Relaxed surfaces of Ca4Ni3C4N (C2/m)

Miller indices refer to the conventional cell with roughly a = 11.1 Å, b = 3.7 Å, c = 9.8 Å, beta = 113.4°. A slab's termination, or an adsorbate's site, needn't be the most stable one. Unless it was free, the lattice is the bulk crystal's, which may come from another functional.

A (201) slab with H added as an adsorbate (C48Ca48HN12Ni36), relaxed in RPBE with the first 76 atoms held:
145
Lattice="7.5833 0 0 0 26.2986 0 0 0 25.8707" pbc="T T F"
Ca 1.896 7.433 6.436
Ca 5.687 7.433 6.436
Ca 0 10.979 6.373
Ca 3.792 10.979 6.373
Ca 0 20.582 6.436
Ca 3.792 20.582 6.436
Ca 1.896 24.128 6.373
Ca 5.687 24.128 6.373
C 0 0.381 7.449
C 3.792 0.381 7.449
C 1.896 13.531 7.449
C 5.687 13.531 7.449
Ni 0 2.182 7.641
Ni 3.792 2.182 7.641
C 1.896 12.234 7.588
C 5.687 12.234 7.588
Ni 1.896 15.331 7.641
Ni 5.687 15.331 7.641
C 0 25.384 7.588
C 3.792 25.384 7.588
N 0 4.017 7.801
N 3.792 4.017 7.801
N 1.896 17.166 7.801
N 5.687 17.166 7.801
Ni 1.896 4.052 7.937
Ni 5.687 4.052 7.937
C 0 8.924 7.9
C 3.792 8.924 7.9
Ni 0 17.201 7.937
Ni 3.792 17.201 7.937
C 1.896 22.074 7.9
C 5.687 22.074 7.9
Ni 0 5.816 8.063
Ni 3.792 5.816 8.063
C 0 7.633 8.141
C 3.792 7.633 8.141
Ni 1.896 18.965 8.063
Ni 5.687 18.965 8.063
C 1.896 20.782 8.141
C 5.687 20.782 8.141
Ca 1.896 0.506 9.151
Ca 5.687 0.506 9.151
Ca 0 13.655 9.151
Ca 3.792 13.655 9.151
Ca 1.896 10.28 9.333
Ca 5.687 10.28 9.333
Ca 0 23.429 9.333
Ca 3.792 23.429 9.333
Ca 1.896 6.802 10.119
Ca 5.687 6.802 10.119
Ca 0 19.951 10.119
Ca 3.792 19.951 10.119
Ca 0 3.545 10.284
Ca 3.792 3.545 10.284
Ca 1.896 16.695 10.284
Ca 5.687 16.695 10.284
C 0 9.533 11.267
C 3.792 9.533 11.267
C 1.896 22.682 11.267
C 5.687 22.682 11.267
Ni 0 11.344 11.364
Ni 3.792 11.344 11.364
Ni 1.896 24.493 11.364
Ni 5.687 24.493 11.364
C 0 8.244 11.464
C 3.792 8.244 11.464
C 1.896 21.393 11.464
C 5.687 21.393 11.464
Ni 0 0 11.685
N 1.896 0 11.685
Ni 3.792 0 11.685
N 5.687 0 11.685
N 0 13.149 11.685
Ni 1.896 13.149 11.685
N 3.792 13.149 11.685
Ni 5.687 13.149 11.685
C 1.897 4.905 11.903
C 5.686 4.905 11.903
C 0 18.054 11.907
C 3.792 18.055 11.907
Ni 1.9 1.805 12.006
Ni 5.683 1.805 12.006
Ni 0 14.954 12.007
Ni 3.792 14.955 12.005
C 1.9 3.617 12.102
C 5.683 3.617 12.102
C 0 16.765 12.103
C 3.792 16.766 12.103
Ca 1.895 9.605 13.089
Ca 5.688 9.605 13.089
Ca 0 22.753 13.087
Ca 3.792 22.752 13.087
Ca 0 6.341 13.258
Ca 3.792 6.353 13.255
Ca 1.896 19.495 13.252
Ca 5.687 19.495 13.252
Ca 0 2.855 14.01
Ca 1.895 16.017 14.039
Ca 5.688 16.017 14.039
Ca 3.792 2.86 14.062
Ca 0 12.633 14.229
Ca 3.792 12.65 14.214
Ca 1.904 25.784 14.224
Ca 5.68 25.784 14.224
C 1.872 5.524 15.222
C 5.712 5.524 15.222
C 0 18.658 15.227
C 3.792 18.662 15.228
Ni 1.87 7.339 15.31
Ni 5.713 7.339 15.31
Ni 0 20.475 15.305
Ni 3.792 20.479 15.307
C 1.888 4.231 15.444
C 5.695 4.231 15.444
Ni 0 9.146 15.433
Ni 3.792 9.064 15.431
Ni 1.896 22.239 15.43
Ni 5.687 22.239 15.43
C 0 17.367 15.47
C 3.792 17.37 15.47
N 1.893 9.136 15.574
N 5.69 9.136 15.574
N 0 22.271 15.569
N 3.792 22.277 15.571
Ni 1.914 10.97 15.731
Ni 5.669 10.97 15.731
Ni 0 24.104 15.728
Ni 3.792 24.11 15.733
C 0 0.899 15.759
C 3.792 0.911 15.801
C 1.895 14.066 15.781
C 5.688 14.066 15.781
C 1.906 12.77 15.922
C 5.678 12.77 15.922
C 0 25.906 15.908
C 3.792 25.915 15.934
Ca 0 5.478 16.941
Ca 3.792 5.783 16.901
Ca 1.896 18.858 16.935
Ca 5.687 18.858 16.935
Ca 1.848 2.202 17.003
Ca 5.735 2.202 17.003
Ca 0 15.316 17.001
Ca 3.792 15.317 17
H 0 3.347 17.853

A (201) slab with H added as an adsorbate (C48Ca48HN12Ni36), relaxed in RPBE with the first 76 atoms held:
145
Lattice="7.5833 0 0 0 26.2986 0 0 0 25.8707" pbc="T T F"
Ca 1.896 7.433 6.436
Ca 5.687 7.433 6.436
Ca 0 10.979 6.373
Ca 3.792 10.979 6.373
Ca 0 20.582 6.436
Ca 3.792 20.582 6.436
Ca 1.896 24.128 6.373
Ca 5.687 24.128 6.373
C 0 0.381 7.449
C 3.792 0.381 7.449
C 1.896 13.531 7.449
C 5.687 13.531 7.449
Ni 0 2.182 7.641
Ni 3.792 2.182 7.641
C 1.896 12.234 7.588
C 5.687 12.234 7.588
Ni 1.896 15.331 7.641
Ni 5.687 15.331 7.641
C 0 25.384 7.588
C 3.792 25.384 7.588
N 0 4.017 7.801
N 3.792 4.017 7.801
N 1.896 17.166 7.801
N 5.687 17.166 7.801
Ni 1.896 4.052 7.937
Ni 5.687 4.052 7.937
C 0 8.924 7.9
C 3.792 8.924 7.9
Ni 0 17.201 7.937
Ni 3.792 17.201 7.937
C 1.896 22.074 7.9
C 5.687 22.074 7.9
Ni 0 5.816 8.063
Ni 3.792 5.816 8.063
C 0 7.633 8.141
C 3.792 7.633 8.141
Ni 1.896 18.965 8.063
Ni 5.687 18.965 8.063
C 1.896 20.782 8.141
C 5.687 20.782 8.141
Ca 1.896 0.506 9.151
Ca 5.687 0.506 9.151
Ca 0 13.655 9.151
Ca 3.792 13.655 9.151
Ca 1.896 10.28 9.333
Ca 5.687 10.28 9.333
Ca 0 23.429 9.333
Ca 3.792 23.429 9.333
Ca 1.896 6.802 10.119
Ca 5.687 6.802 10.119
Ca 0 19.951 10.119
Ca 3.792 19.951 10.119
Ca 0 3.545 10.284
Ca 3.792 3.545 10.284
Ca 1.896 16.695 10.284
Ca 5.687 16.695 10.284
C 0 9.533 11.267
C 3.792 9.533 11.267
C 1.896 22.682 11.267
C 5.687 22.682 11.267
Ni 0 11.344 11.364
Ni 3.792 11.344 11.364
Ni 1.896 24.493 11.364
Ni 5.687 24.493 11.364
C 0 8.244 11.464
C 3.792 8.244 11.464
C 1.896 21.393 11.464
C 5.687 21.393 11.464
Ni 0 0 11.685
N 1.896 0 11.685
Ni 3.792 0 11.685
N 5.687 0 11.685
N 0 13.149 11.685
Ni 1.896 13.149 11.685
N 3.792 13.149 11.685
Ni 5.687 13.149 11.685
C 1.896 4.904 11.863
C 5.687 4.905 11.931
C 0 18.056 11.908
C 3.791 18.056 11.908
Ni 1.896 1.806 11.995
Ni 5.687 1.804 12.001
Ni 0 14.955 12.006
Ni 3.792 14.955 12.006
C 1.896 3.62 12.082
C 5.687 3.613 12.102
C 0 16.767 12.103
C 3.792 16.767 12.103
Ca 1.896 9.608 13.085
Ca 5.687 9.604 13.093
Ca 0.001 22.763 13.087
Ca 3.79 22.763 13.087
Ca 3.798 6.343 13.263
Ca 7.577 6.343 13.263
Ca 1.896 19.501 13.254
Ca 5.687 19.502 13.255
Ca 3.798 2.859 14.021
Ca 7.576 2.859 14.021
Ca 1.896 16.024 14.036
Ca 5.687 16.022 14.037
Ca 3.793 12.645 14.221
Ca 7.582 12.645 14.221
Ca 1.896 25.806 14.238
Ca 5.687 25.791 14.22
C 1.896 5.542 15.14
C 0.001 18.676 15.229
C 3.791 18.676 15.229
C 1.896 4.244 15.316
C 5.687 5.511 15.297
Ni 1.896 7.348 15.284
Ni 5.687 7.328 15.34
Ni 0.001 20.494 15.309
Ni 3.79 20.494 15.309
Ni 0 9.105 15.439
Ni 3.791 9.105 15.439
Ni 1.896 22.263 15.433
Ni 5.687 22.255 15.431
C 5.687 4.212 15.515
C 0 17.384 15.467
C 3.792 17.384 15.467
N 1.896 9.14 15.575
N 5.687 9.133 15.581
N 0 22.293 15.572
N 3.792 22.293 15.572
Ni 1.896 10.975 15.733
Ni 5.687 10.969 15.73
Ni 3.805 24.127 15.733
Ni 7.57 24.127 15.733
C 0.038 0.929 15.801
C 3.753 0.929 15.801
C 1.896 14.073 15.781
C 5.687 14.067 15.783
C 1.896 12.777 15.92
C 5.687 12.77 15.921
C 0 25.931 15.929
C 3.791 25.931 15.929
Ca 1.896 18.87 16.937
Ca 5.687 18.873 16.936
Ca 5.687 2.104 16.987
Ca 1.896 2.333 16.99
Ca 0.092 5.602 16.958
Ca 3.7 5.602 16.958
Ca 3.793 15.33 16.997
Ca 7.582 15.33 16.997
H 1.896 4.597 18.114

A (201) slab with S added as an adsorbate (C48Ca48N12Ni36S), relaxed in RPBE with the first 76 atoms held:
145
Lattice="7.5833 0 0 0 26.2986 0 0 0 25.8707" pbc="T T F"
Ca 1.896 7.433 6.436
Ca 5.687 7.433 6.436
Ca 0 10.979 6.373
Ca 3.792 10.979 6.373
Ca 0 20.582 6.436
Ca 3.792 20.582 6.436
Ca 1.896 24.128 6.373
Ca 5.687 24.128 6.373
C 0 0.381 7.449
C 3.792 0.381 7.449
C 1.896 13.531 7.449
C 5.687 13.531 7.449
Ni 0 2.182 7.641
Ni 3.792 2.182 7.641
C 1.896 12.234 7.588
C 5.687 12.234 7.588
Ni 1.896 15.331 7.641
Ni 5.687 15.331 7.641
C 0 25.384 7.588
C 3.792 25.384 7.588
N 0 4.017 7.801
N 3.792 4.017 7.801
N 1.896 17.166 7.801
N 5.687 17.166 7.801
Ni 1.896 4.052 7.937
Ni 5.687 4.052 7.937
C 0 8.924 7.9
C 3.792 8.924 7.9
Ni 0 17.201 7.937
Ni 3.792 17.201 7.937
C 1.896 22.074 7.9
C 5.687 22.074 7.9
Ni 0 5.816 8.063
Ni 3.792 5.816 8.063
C 0 7.633 8.141
C 3.792 7.633 8.141
Ni 1.896 18.965 8.063
Ni 5.687 18.965 8.063
C 1.896 20.782 8.141
C 5.687 20.782 8.141
Ca 1.896 0.506 9.151
Ca 5.687 0.506 9.151
Ca 0 13.655 9.151
Ca 3.792 13.655 9.151
Ca 1.896 10.28 9.333
Ca 5.687 10.28 9.333
Ca 0 23.429 9.333
Ca 3.792 23.429 9.333
Ca 1.896 6.802 10.119
Ca 5.687 6.802 10.119
Ca 0 19.951 10.119
Ca 3.792 19.951 10.119
Ca 0 3.545 10.284
Ca 3.792 3.545 10.284
Ca 1.896 16.695 10.284
Ca 5.687 16.695 10.284
C 0 9.533 11.267
C 3.792 9.533 11.267
C 1.896 22.682 11.267
C 5.687 22.682 11.267
Ni 0 11.344 11.364
Ni 3.792 11.344 11.364
Ni 1.896 24.493 11.364
Ni 5.687 24.493 11.364
C 0 8.244 11.464
C 3.792 8.244 11.464
C 1.896 21.393 11.464
C 5.687 21.393 11.464
Ni 0 0 11.685
N 1.896 0 11.685
Ni 3.792 0 11.685
N 5.687 0 11.685
N 0 13.149 11.685
Ni 1.896 13.149 11.685
N 3.792 13.149 11.685
Ni 5.687 13.149 11.685
C 1.885 4.906 11.916
C 5.698 4.906 11.916
C 0 18.054 11.907
C 3.792 18.055 11.907
Ni 1.905 1.806 12.011
Ni 5.678 1.806 12.011
Ni 0 14.954 12.008
Ni 3.792 14.955 12.006
C 1.902 3.617 12.11
C 5.682 3.617 12.11
C 0 16.765 12.103
C 3.792 16.766 12.103
Ca 1.896 9.613 13.085
Ca 5.688 9.613 13.085
Ca 3.792 22.745 13.087
Ca 0 22.753 13.085
Ca 3.792 6.34 13.237
Ca 0 6.359 13.24
Ca 1.896 19.494 13.251
Ca 5.687 19.494 13.251
Ca 0 2.869 13.995
Ca 1.895 16.018 14.041
Ca 5.688 16.018 14.041
Ca 3.792 2.841 14.105
Ca 0 12.637 14.229
Ca 3.792 12.658 14.213
Ca 1.917 25.778 14.217
Ca 5.666 25.778 14.217
C 1.883 5.522 15.239
C 5.701 5.522 15.239
C 0 18.653 15.226
C 3.792 18.658 15.228
Ni 1.864 7.342 15.305
Ni 5.719 7.342 15.305
Ni 0 20.469 15.304
Ni 3.792 20.474 15.306
Ni 0 9.143 15.433
Ni 3.792 9.054 15.428
Ni 1.896 22.233 15.429
Ni 5.687 22.233 15.429
C 1.963 4.238 15.496
C 5.621 4.238 15.496
C 0 17.363 15.472
C 3.792 17.367 15.473
N 1.894 9.138 15.574
N 5.69 9.138 15.574
N 0 22.265 15.568
N 3.792 22.272 15.571
C 0 0.889 15.674
Ni 1.917 10.969 15.732
Ni 5.667 10.969 15.732
Ni 0 24.098 15.718
Ni 3.792 24.104 15.739
C 1.896 14.066 15.784
C 5.687 14.066 15.784
C 3.792 0.904 15.869
C 1.907 12.77 15.922
C 5.677 12.77 15.922
C 0 25.901 15.866
C 3.792 25.906 15.965
Ca 3.792 5.881 16.802
Ca 0 5.574 16.941
Ca 1.895 18.858 16.936
Ca 5.688 18.858 16.936
Ca 1.778 2.129 17.018
Ca 5.805 2.129 17.018
Ca 0 15.319 17.005
Ca 3.792 15.32 17.004
S 0 3.454 18.588

A (201) slab with S added as an adsorbate (C48Ca48N12Ni36S), relaxed in RPBE with the first 76 atoms held:
145
Lattice="7.5833 0 0 0 26.2986 0 0 0 25.8707" pbc="T T F"
Ca 1.896 7.433 6.436
Ca 5.687 7.433 6.436
Ca 0 10.979 6.373
Ca 3.792 10.979 6.373
Ca 0 20.582 6.436
Ca 3.792 20.582 6.436
Ca 1.896 24.128 6.373
Ca 5.687 24.128 6.373
C 0 0.381 7.449
C 3.792 0.381 7.449
C 1.896 13.531 7.449
C 5.687 13.531 7.449
Ni 0 2.182 7.641
Ni 3.792 2.182 7.641
C 1.896 12.234 7.588
C 5.687 12.234 7.588
Ni 1.896 15.331 7.641
Ni 5.687 15.331 7.641
C 0 25.384 7.588
C 3.792 25.384 7.588
N 0 4.017 7.801
N 3.792 4.017 7.801
N 1.896 17.166 7.801
N 5.687 17.166 7.801
Ni 1.896 4.052 7.937
Ni 5.687 4.052 7.937
C 0 8.924 7.9
C 3.792 8.924 7.9
Ni 0 17.201 7.937
Ni 3.792 17.201 7.937
C 1.896 22.074 7.9
C 5.687 22.074 7.9
Ni 0 5.816 8.063
Ni 3.792 5.816 8.063
C 0 7.633 8.141
C 3.792 7.633 8.141
Ni 1.896 18.965 8.063
Ni 5.687 18.965 8.063
C 1.896 20.782 8.141
C 5.687 20.782 8.141
Ca 1.896 0.506 9.151
Ca 5.687 0.506 9.151
Ca 0 13.655 9.151
Ca 3.792 13.655 9.151
Ca 1.896 10.28 9.333
Ca 5.687 10.28 9.333
Ca 0 23.429 9.333
Ca 3.792 23.429 9.333
Ca 1.896 6.802 10.119
Ca 5.687 6.802 10.119
Ca 0 19.951 10.119
Ca 3.792 19.951 10.119
Ca 0 3.545 10.284
Ca 3.792 3.545 10.284
Ca 1.896 16.695 10.284
Ca 5.687 16.695 10.284
C 0 9.533 11.267
C 3.792 9.533 11.267
C 1.896 22.682 11.267
C 5.687 22.682 11.267
Ni 0 11.344 11.364
Ni 3.792 11.344 11.364
Ni 1.896 24.493 11.364
Ni 5.687 24.493 11.364
C 0 8.244 11.464
C 3.792 8.244 11.464
C 1.896 21.393 11.464
C 5.687 21.393 11.464
Ni 0 0 11.685
N 1.896 0 11.685
Ni 3.792 0 11.685
N 5.687 0 11.685
N 0 13.149 11.685
Ni 1.896 13.149 11.685
N 3.792 13.149 11.685
Ni 5.687 13.149 11.685
C 5.687 4.904 11.856
C -0.001 18.056 11.908
C 3.792 18.056 11.908
Ni 1.896 1.804 12.02
Ni 5.687 1.806 12.003
C 1.896 4.91 11.987
Ni 0 14.955 12.007
Ni 3.791 14.955 12.007
C 1.896 3.613 12.135
C 5.687 3.62 12.077
C 0 16.767 12.104
C 3.791 16.767 12.104
Ca 1.896 9.605 13.093
Ca 5.687 9.622 13.079
Ca 3.793 22.75 13.084
Ca 7.582 22.75 13.084
Ca 3.793 6.359 13.26
Ca 7.582 6.359 13.26
Ca 1.896 19.496 13.255
Ca 5.687 19.497 13.253
Ca 0.005 2.866 14.014
Ca 3.786 2.866 14.014
Ca 1.896 16.016 14.04
Ca 5.687 16.024 14.038
Ca 0.001 12.646 14.222
Ca 3.79 12.646 14.222
Ca 1.896 25.772 14.198
Ca 5.687 25.794 14.229
C 5.687 5.557 15.102
Ni 5.687 7.368 15.25
C 3.793 18.678 15.229
C 7.582 18.678 15.229
C 5.687 4.262 15.266
Ni 3.795 20.496 15.309
Ni 7.58 20.496 15.309
Ni 1.896 7.295 15.38
Ni 0.005 9.099 15.429
Ni 3.787 9.099 15.429
Ni 1.896 22.264 15.433
Ni 5.687 22.276 15.432
C 1.896 5.484 15.467
C 0.002 17.385 15.465
C 3.79 17.385 15.465
N 1.896 9.116 15.575
N 5.687 9.149 15.57
N 0 22.296 15.576
N 3.791 22.296 15.576
Ni 1.896 10.957 15.727
Ni 5.687 10.98 15.729
Ni 0.014 24.13 15.738
Ni 3.778 24.13 15.738
C 3.818 0.925 15.806
C 7.557 0.925 15.806
C 1.896 4.207 15.801
C 1.896 14.057 15.788
C 5.687 14.076 15.785
C 1.896 12.76 15.921
C 5.687 12.78 15.922
C 0.008 25.924 15.936
C 3.784 25.924 15.936
Ca 1.896 1.978 16.925
Ca 5.687 2.286 16.931
Ca 1.896 18.871 16.94
Ca 5.687 18.871 16.942
Ca 3.965 5.712 16.988
Ca 7.41 5.712 16.988
Ca 0.002 15.33 17.001
Ca 3.79 15.33 17.001
S 5.687 4.35 18.665

A (201) slab with O added as an adsorbate (C48Ca48N12Ni36O), relaxed in RPBE with the first 76 atoms held:
145
Lattice="7.5833 0 0 0 26.2986 0 0 0 25.8707" pbc="T T F"
Ca 1.896 7.433 6.436
Ca 5.687 7.433 6.436
Ca 0 10.979 6.373
Ca 3.792 10.979 6.373
Ca 0 20.582 6.436
Ca 3.792 20.582 6.436
Ca 1.896 24.128 6.373
Ca 5.687 24.128 6.373
C 0 0.381 7.449
C 3.792 0.381 7.449
C 1.896 13.531 7.449
C 5.687 13.531 7.449
Ni 0 2.182 7.641
Ni 3.792 2.182 7.641
C 1.896 12.234 7.588
C 5.687 12.234 7.588
Ni 1.896 15.331 7.641
Ni 5.687 15.331 7.641
C 0 25.384 7.588
C 3.792 25.384 7.588
N 0 4.017 7.801
N 3.792 4.017 7.801
N 1.896 17.166 7.801
N 5.687 17.166 7.801
Ni 1.896 4.052 7.937
Ni 5.687 4.052 7.937
C 0 8.924 7.9
C 3.792 8.924 7.9
Ni 0 17.201 7.937
Ni 3.792 17.201 7.937
C 1.896 22.074 7.9
C 5.687 22.074 7.9
Ni 0 5.816 8.063
Ni 3.792 5.816 8.063
C 0 7.633 8.141
C 3.792 7.633 8.141
Ni 1.896 18.965 8.063
Ni 5.687 18.965 8.063
C 1.896 20.782 8.141
C 5.687 20.782 8.141
Ca 1.896 0.506 9.151
Ca 5.687 0.506 9.151
Ca 0 13.655 9.151
Ca 3.792 13.655 9.151
Ca 1.896 10.28 9.333
Ca 5.687 10.28 9.333
Ca 0 23.429 9.333
Ca 3.792 23.429 9.333
Ca 1.896 6.802 10.119
Ca 5.687 6.802 10.119
Ca 0 19.951 10.119
Ca 3.792 19.951 10.119
Ca 0 3.545 10.284
Ca 3.792 3.545 10.284
Ca 1.896 16.695 10.284
Ca 5.687 16.695 10.284
C 0 9.533 11.267
C 3.792 9.533 11.267
C 1.896 22.682 11.267
C 5.687 22.682 11.267
Ni 0 11.344 11.364
Ni 3.792 11.344 11.364
Ni 1.896 24.493 11.364
Ni 5.687 24.493 11.364
C 0 8.244 11.464
C 3.792 8.244 11.464
C 1.896 21.393 11.464
C 5.687 21.393 11.464
Ni 0 0 11.685
N 1.896 0 11.685
Ni 3.792 0 11.685
N 5.687 0 11.685
N 0 13.149 11.685
Ni 1.896 13.149 11.685
N 3.792 13.149 11.685
Ni 5.687 13.149 11.685
C 1.896 4.904 11.907
C 5.687 4.905 11.907
C 0.005 18.053 11.896
C 3.787 18.053 11.896
Ni 1.896 1.804 12.006
Ni 5.687 1.806 12.003
Ni 3.799 14.955 12.002
Ni 7.576 14.955 12.002
C 1.896 3.615 12.102
C 5.687 3.617 12.101
C 3.797 16.767 12.1
C 7.578 16.767 12.1
Ca 1.896 9.604 13.09
Ca 5.687 9.599 13.09
Ca 0 22.76 13.088
Ca 3.792 22.76 13.088
Ca -0.001 6.346 13.249
Ca 3.792 6.346 13.249
Ca 1.896 19.492 13.264
Ca 5.687 19.484 13.257
Ca 0.001 2.873 14.041
Ca 3.79 2.873 14.041
Ca 1.896 15.996 14.005
Ca 5.687 15.982 14.113
Ca 3.813 12.63 14.229
Ca 7.562 12.63 14.229
Ca 1.896 25.783 14.237
Ca 5.687 25.815 14.21
C 1.896 5.49 15.224
C 5.687 5.499 15.226
C 0.035 18.703 15.225
C 3.757 18.703 15.225
Ni 1.896 7.304 15.299
Ni 5.687 7.314 15.302
Ni 0.051 20.518 15.307
Ni 3.74 20.518 15.307
Ni 0 9.059 15.43
Ni 3.792 9.059 15.43
C 3.846 17.411 15.399
C 7.529 17.411 15.399
Ni 5.687 22.209 15.437
Ni 1.896 22.354 15.431
C 1.896 4.202 15.477
C 5.687 4.21 15.476
N 1.896 9.095 15.568
N 5.687 9.11 15.57
C 1.896 14.008 15.65
N 0.004 22.312 15.576
N 3.787 22.312 15.576
Ni 1.896 10.923 15.722
Ni 5.687 10.939 15.737
Ni 3.826 24.141 15.734
Ni 7.549 24.141 15.734
C 0.001 0.935 15.78
C 3.79 0.935 15.78
C 5.687 14.042 15.822
C 1.896 12.729 15.864
C 5.687 12.752 15.948
C 3.81 25.938 15.925
C 7.565 25.938 15.925
Ca 5.687 19.07 16.829
Ca 0 5.707 16.931
Ca 3.791 5.707 16.931
Ca 1.896 2.164 17.005
Ca 5.687 2.165 17.003
Ca 1.896 18.435 17.019
Ca 0.159 15.362 17.069
Ca 3.632 15.362 17.069
O 1.896 16.431 17.8

A (201) slab with CO added as an adsorbate (C49Ca48N12Ni36O), relaxed in RPBE with the first 76 atoms held:
146
Lattice="7.5833 0 0 0 26.2986 0 0 0 25.8707" pbc="T T F"
Ca 1.896 7.433 6.436
Ca 5.687 7.433 6.436
Ca 0 10.979 6.373
Ca 3.792 10.979 6.373
Ca 0 20.582 6.436
Ca 3.792 20.582 6.436
Ca 1.896 24.128 6.373
Ca 5.687 24.128 6.373
C 0 0.381 7.449
C 3.792 0.381 7.449
C 1.896 13.531 7.449
C 5.687 13.531 7.449
Ni 0 2.182 7.641
Ni 3.792 2.182 7.641
C 1.896 12.234 7.588
C 5.687 12.234 7.588
Ni 1.896 15.331 7.641
Ni 5.687 15.331 7.641
C 0 25.384 7.588
C 3.792 25.384 7.588
N 0 4.017 7.801
N 3.792 4.017 7.801
N 1.896 17.166 7.801
N 5.687 17.166 7.801
Ni 1.896 4.052 7.937
Ni 5.687 4.052 7.937
C 0 8.924 7.9
C 3.792 8.924 7.9
Ni 0 17.201 7.937
Ni 3.792 17.201 7.937
C 1.896 22.074 7.9
C 5.687 22.074 7.9
Ni 0 5.816 8.063
Ni 3.792 5.816 8.063
C 0 7.633 8.141
C 3.792 7.633 8.141
Ni 1.896 18.965 8.063
Ni 5.687 18.965 8.063
C 1.896 20.782 8.141
C 5.687 20.782 8.141
Ca 1.896 0.506 9.151
Ca 5.687 0.506 9.151
Ca 0 13.655 9.151
Ca 3.792 13.655 9.151
Ca 1.896 10.28 9.333
Ca 5.687 10.28 9.333
Ca 0 23.429 9.333
Ca 3.792 23.429 9.333
Ca 1.896 6.802 10.119
Ca 5.687 6.802 10.119
Ca 0 19.951 10.119
Ca 3.792 19.951 10.119
Ca 0 3.545 10.284
Ca 3.792 3.545 10.284
Ca 1.896 16.695 10.284
Ca 5.687 16.695 10.284
C 0 9.533 11.267
C 3.792 9.533 11.267
C 1.896 22.682 11.267
C 5.687 22.682 11.267
Ni 0 11.344 11.364
Ni 3.792 11.344 11.364
Ni 1.896 24.493 11.364
Ni 5.687 24.493 11.364
C 0 8.244 11.464
C 3.792 8.244 11.464
C 1.896 21.393 11.464
C 5.687 21.393 11.464
Ni 0 0 11.685
N 1.896 0 11.685
Ni 3.792 0 11.685
N 5.687 0 11.685
N 0 13.149 11.685
Ni 1.896 13.149 11.685
N 3.792 13.149 11.685
Ni 5.687 13.149 11.685
C 1.896 4.906 11.908
C 5.688 4.906 11.908
C 0 18.052 11.89
C 3.791 18.057 11.946
Ni 1.896 1.806 12.006
Ni 5.688 1.806 12.006
Ni 0 14.954 12.009
Ni 3.792 14.955 12.014
C 1.896 3.617 12.103
C 5.687 3.617 12.103
C 0 16.765 12.091
C 3.792 16.765 12.122
Ca 1.895 9.601 13.085
Ca 5.688 9.601 13.085
Ca 0 22.766 13.08
Ca 3.792 22.761 13.088
Ca 0 6.347 13.252
Ca 3.792 6.347 13.252
Ca 1.893 19.507 13.268
Ca 5.69 19.507 13.268
Ca 0 2.873 14.039
Ca 3.792 2.871 14.04
Ca 1.894 16.037 14.046
Ca 5.69 16.036 14.046
Ca 0 12.638 14.218
Ca 3.792 12.631 14.208
Ca 1.897 25.796 14.224
Ca 5.687 25.797 14.224
C 0 18.697 15.133
C 1.896 5.516 15.228
C 5.688 5.516 15.228
Ni 0.001 20.52 15.239
Ni 1.896 7.333 15.305
Ni 5.688 7.333 15.305
C 3.791 18.673 15.343
Ni 3.791 20.487 15.343
Ni 0 9.099 15.43
Ni 3.792 9.097 15.43
C 0 17.408 15.407
Ni 1.897 22.279 15.427
Ni 5.686 22.277 15.427
C 1.897 4.225 15.47
C 5.687 4.226 15.47
N 1.896 9.13 15.571
N 5.687 9.13 15.571
C 3.791 17.384 15.606
N 0 22.302 15.554
N 3.792 22.292 15.569
Ni 1.894 10.962 15.729
Ni 5.689 10.962 15.73
Ni 0 24.134 15.733
Ni 3.792 24.129 15.731
C 0 0.931 15.782
C 3.792 0.927 15.784
C 1.925 14.055 15.774
C 5.659 14.056 15.775
C 1.905 12.761 15.919
C 5.678 12.761 15.919
C 0 25.934 15.925
C 3.792 25.929 15.923
Ca 0 5.714 16.937
Ca 3.792 5.716 16.937
Ca 0.001 15.313 16.935
Ca 1.897 2.175 17.002
Ca 5.687 2.175 17.002
Ca 3.791 15.266 16.959
Ca 1.78 18.805 16.953
Ca 5.802 18.805 16.951
C 7.582 17.319 18.181
O 7.582 18.544 18.517
